Relaxed surfaces of CaPdGa2 (Cmcm)

Miller indices refer to the conventional cell with roughly a = 4.2 Å, b = 10.7 Å, c = 6.7 Å. A slab's termination, or an adsorbate's site, needn't be the most stable one. Unless it was free, the lattice is the bulk crystal's, which may come from another functional.

A (010) slab (6 Ca, 12 Ga and 6 Pd atoms), relaxed in r2SCAN+rVV10:
24
Lattice="4.3391 0 0 0 6.8691 0 0 0 28.5148" pbc="T T F"
Ca 0 5.152 7.542
Ga 2.17 0.42 8.242
Ga 2.17 3.014 8.242
Pd 0 1.717 8.801
Pd 2.17 5.152 9.665
Ga 0 3.813 10.377
Ga 0 6.491 10.377
Ca 2.17 1.717 11.058
Ca 2.17 5.152 12.502
Ga 0 0.397 13.144
Ga 0 3.038 13.144
Pd 2.17 1.717 13.86
Pd 0 5.152 14.655
Ga 2.17 3.831 15.371
Ga 2.17 6.472 15.371
Ca 0 1.717 16.013
Ca 0 5.152 17.457
Ga 2.17 0.378 18.138
Ga 2.17 3.056 18.138
Pd 0 1.717 18.85
Pd 2.17 5.152 19.713
Ga 0 3.855 20.273
Ga 0 6.449 20.273
Ca 2.17 1.717 20.973

A (021) slab (6 Ca, 12 Ga and 6 Pd atoms), relaxed in r2SCAN+rVV10:
24
Lattice="4.3391 0 0 2.1695 8.4987 0 0 0 26.3589" pbc="T T F"
Ca 4.342 1.405 7.528
Ga 4.341 7.803 8.266
Ga 2.171 3.835 8.413
Pd 2.173 6.437 8.367
Ga 4.342 5.427 9.365
Pd 4.342 2.958 9.862
Ga 2.173 1.555 9.999
Ca 2.171 7.913 10.704
Ca 2.17 4.301 11.536
Ga 4.339 2.171 12.327
Pd 2.17 0.691 12.489
Ga 4.338 6.619 12.568
Ga 2.17 8.456 13.791
Pd 2.169 5.885 13.87
Ga 4.339 4.405 14.031
Ca 2.169 2.275 14.823
Ca 4.338 7.162 15.654
Ga 2.166 5.021 16.36
Pd 4.337 3.618 16.497
Ga 4.336 1.149 16.994
Ga 2.168 2.741 17.946
Pd 2.167 0.139 17.992
Ga 2.168 7.271 18.093
Ca 4.336 5.171 18.831

A (151) slab (12 Ca, 24 Ga and 12 Pd atoms), relaxed in r2SCAN+rVV10:
48
Lattice="8.1248 0 0 2.3316 10.4477 0 0 0 25.1089" pbc="T T F"
Ca 1.363 0.241 7.615
Ga 6.618 9.668 7.953
Pd 8.987 8.757 8.085
Ga 5.166 5.674 8.267
Ga 7.297 6.936 8.529
Ga 6.565 0.736 8.62
Ca 2.154 6.087 8.59
Pd 4.785 8.11 8.63
Ca 7.334 3.717 9.077
Ga 2.084 2.778 9.448
Pd 4.275 1.361 9.458
Ga 2.658 8.857 9.862
Ga 4.361 3.91 10.051
Pd 0.372 1.04 10.29
Ga 4.902 10.083 10.429
Ca 7.81 9.208 10.769
Ca 4.914 6.878 11.149
Pd 2.125 4.714 11.2
Ga 7.942 5.974 11.158
Ga 6.15 1.745 11.283
Pd 6.133 4.283 11.946
Ga 1.985 7.253 11.911
Ga 8.44 2.99 11.991
Ca 3.242 1.938 12.287
Ca 2.58 10.156 12.822
Ga 5.507 9.105 13.118
Ga 3.836 4.842 13.198
Pd 7.813 7.811 13.163
Ga 7.797 10.349 13.826
Pd 3.697 7.38 13.908
Ca 9.033 5.217 13.96
Ga 6.005 6.12 13.951
Ca 6.137 2.887 14.34
Ga 0.92 2.011 14.68
Pd 3.118 0.607 14.819
Ga 9.586 8.184 15.058
Ga 3.164 3.237 15.247
Pd 7.34 0.285 15.651
Ga 3.738 9.316 15.66
Ca 6.613 8.377 16.032
Ga 5.05 0.911 16.489
Pd 1.037 3.984 16.479
Ca 3.668 6.007 16.519
Ga 6.65 5.159 16.58
Ga 8.781 6.42 16.842
Pd 4.96 3.337 17.024
Ga 7.328 2.426 17.155
Ca 2.127 1.406 17.494
